Relaxed point defects in KSr7Bi3Te3 (R3)

Each is one defect in a periodic cell, named by the atoms that it adds and removes. Nearby atoms may have rearranged, and its site needn't be the most stable one. Unless it was free, the lattice is the bulk crystal's, which may come from another functional.

One Te vacancy (Bi15K5Sr35Te14), relaxed in r2SCAN+rVV10:
69
Lattice="7.0751 -12.2544 0 -14.1501 0 0 14.1501 -8.1696 -14.6637" pbc="T T T"
Bi 7.94 -14.907 -13.845
Bi 4.331 -11.679 -13.836
Bi 8.958 -10.179 -13.838
Sr 16.689 -18.998 -13.631
Sr 10.587 -17.193 -13.629
Sr 15.175 -12.818 -13.619
K -0.024 -8.176 -13.407
Te 13.255 -18.929 -12.518
Te 16.856 -15.828 -12.514
Te 12.349 -14.242 -12.522
Sr 6.109 -17.054 -12.109
Sr 11.734 -10.704 -12.095
Sr 3.398 -9.001 -12.107
Sr 7.073 -12.251 -12.043
Bi 8.975 -18.318 -10.925
Bi 0.866 -10.828 -10.893
Bi -2.729 -7.578 -10.922
Sr 9.632 -14.9 -10.689
Sr 3.5 -13.127 -10.696
Sr 8.135 -8.714 -10.685
K 14.142 -16.294 -10.463
Te 6.166 -14.852 -9.582
Te 9.805 -11.738 -9.559
Te 5.309 -10.16 -9.603
Sr 3.401 -17.172 -9.176
Sr 0.037 -8.118 -9.168
Sr 4.674 -6.597 -9.173
Sr 13.169 -12.889 -9.053
Bi 11.421 -15.749 -7.97
Bi 1.868 -14.229 -7.969
Bi 7.963 -6.747 -7.971
Sr 2.604 -10.805 -7.785
Sr -3.506 -9.061 -7.755
Sr 1.045 -4.632 -7.754
K 7.078 -12.254 -7.541
Te 2.721 -7.648 -6.661
Te -1.784 -6.1 -6.666
Sr 4.649 -14.776 -6.231
Sr 10.432 -13.129 -6.199
Sr 6.119 -8.889 -6.233
Sr -7.069 -4.083 -6.171
Bi 7.916 -14.93 -5.03
Bi 4.343 -11.668 -5.047
Bi 8.975 -10.184 -5.046
Sr 1 -12.79 -4.855
Sr -4.531 -6.755 -4.833
Sr 3.504 -4.96 -4.819
K -0.062 -8.338 -4.738
Te -1.809 -14.26 -3.693
Te 6.169 -6.688 -3.719
Te -4.378 -3.581 -3.73
Sr 3.378 -9.006 -3.32
Sr -0.968 -4.862 -3.322
Sr 7.07 -12.255 -3.237
Sr -2.478 -10.741 -3.215
Bi 0.843 -10.845 -2.132
Bi -2.741 -7.602 -2.116
Bi 1.869 -6.113 -2.119
Sr 3.491 -13.134 -1.911
Sr -6.052 -8.722 -1.887
Sr 2.525 -2.677 -1.884
K -7.074 -4.093 -1.671
Te 5.267 -10.166 -0.796
Te -0.915 -2.616 -0.797
Te -4.396 -11.76 -0.746
Sr -9.504 -6.612 -0.376
Sr -3.673 -4.921 -0.382
Sr -8.039 -0.743 -0.355
Sr -0.001 -8.177 -0.324
